SrMg3SiN4 (Cm)

SrMg3SiN4 was modelled from SrMg3SnN4 (Cm; itself a constructed crystal) by replacing Sn by Si.

The geometry is from r2SCAN (VASP, 520 eV cutoff) under symmetry constraints. Single-point runs followed with the hybrid HSE06 (VASP). Values from PBEsol (VASP) follow a separate relaxation.

Computing times, on virtual CPUs of a shared AMD EPYC server
Method | k-points | One run
r2SCAN (VASP) | 7×7×7 | 4.7 min on 1 CPU
PBEsol (VASP) | 7×7×7 | 2.9 min on 1 CPU
MS-PBEl (VASP) | 7×7×7 | 3.6 min on 2 CPUs
HSE06 (VASP) | 4×4×4 | 3.8 min on 16 CPUs
RPA@r2SCAN (VASP) | n/a | 61 min on 16 CPUs
One run is the wall time to compute the 9-atom cell from scratch, at fixed geometry with those k-points, plus any analysis of its bands, orbitals and charges, which differs between methods. The RPA's time for a cell covers about twenty starts of its program, on the primitive cell and several k-meshes, which count as one run.

The crystal is monoclinic (Cm). Its primitive cell in POSCAR format:
SrMg3SiN4
1.0
0 -3.296 0
-5.8001 1.648 0.0228
-0.0264 1.648 -5.906
N Mg Sr Si
4 3 1 1
Direct
0.1894 0.7837 0.5952
0.4229 0.6472 0.1985
0.5929 0.3141 0.8717
0.7406 0.1111 0.3701
0.1755 0.5165 0.8345
0.3657 0.1638 0.5676
0.8211 0.4336 0.2086
0.0043 0.994 0.0146
0.6262 0.8157 0.4366

Sr has 6 N at 2.62 to 2.82 Å; Mg has 4 N at 2.00 to 2.28 Å; Si has 4 N at 1.71 to 1.90 Å.

Band gap (eV): r2SCAN gives 2.39, HSE06 gives 3.08, PBEsol gives 1.75
Formation energy (eV/atom): r2SCAN gives −1.125, PBEsol gives −1.025
Volume per atom (Å³): r2SCAN gives 12.55, PBEsol gives 12.56
Mean static permittivity: PBEsol gives 15.1
Bulk modulus (GPa): r2SCAN gives 123, PBEsol gives 116
Harmonic-mean electron mass (m_e): r2SCAN gives 0.329, PBEsol gives 0.300

In r2SCAN the gap is nearly direct; the valence edge is mainly N p.

At 0 K, PBEsol finds no imaginary vibration at the zone centre. The RPA's numerical error is about 5 meV per atom in a crystal with a clear gap and 15 in one without, or at times three times that, so it doesn't resolve smaller differences. In RPA@r2SCAN (VASP), at the r2SCAN geometry, this crystal's formation energy from the elements is −1.044 eV/atom.